Computed properties of HgGaSe2Br (P2/m)

This crystal was derived from CdGaSe2Br (P2/m; itself a randomly generated crystal) by replacing Cd by Hg.

Method
We optimised the atoms and lattice with plane-wave PBEsol in VASP, keeping the symmetry. We then ran r2SCAN (VASP) on the result.

Computing times, on virtual CPUs of a shared server
Method | k-points | One run
PBEsol (VASP) | 8×9×4 | 2.1 min on 1 CPU
r2SCAN (VASP) | 8×9×4 | 3.8 min on 2 CPUs
One run is the wall time to compute the 5-atom cell from scratch, at fixed geometry with those k-points, plus any analysis of its bands, orbitals and charges, which differs between methods.

A machine-learned potential finds that this structure, once disturbed, distorts and gains at least 213 meV per atom. Spin-orbit coupling is left out of the properties listed below, though the crystal holds Hg. The formation energy's elemental references include the Br2 molecule.

Structure
The crystal is monoclinic (P2/m). Its primitive cell in extended XYZ format, in Å:
5
Lattice="4.7901 0 -0.044 0 3.6992 0 -1.4647 0 7.6634" pbc="T T T"
Ga 1.663 0 3.81
Se 2.748 1.85 2.522
Se 0.577 1.85 5.097
Br 0 0 0
Hg 2.395 1.85 -0.022

Ga has 4 Se at 2.50 Å; Hg has 4 Br at 3.03 and 2 Se at 2.57 Å.

Properties
Method | Band gap (eV) | Formation energy (eV/atom) | Volume per atom (Å³)
PBEsol | 0.00 | −0.265 | 27.11
r2SCAN | 0.20 | n/a | n/a

It has no band gap in PBEsol. The machine-learned potential PET-OMat-S has no result, as it relaxes the crystal to another structure.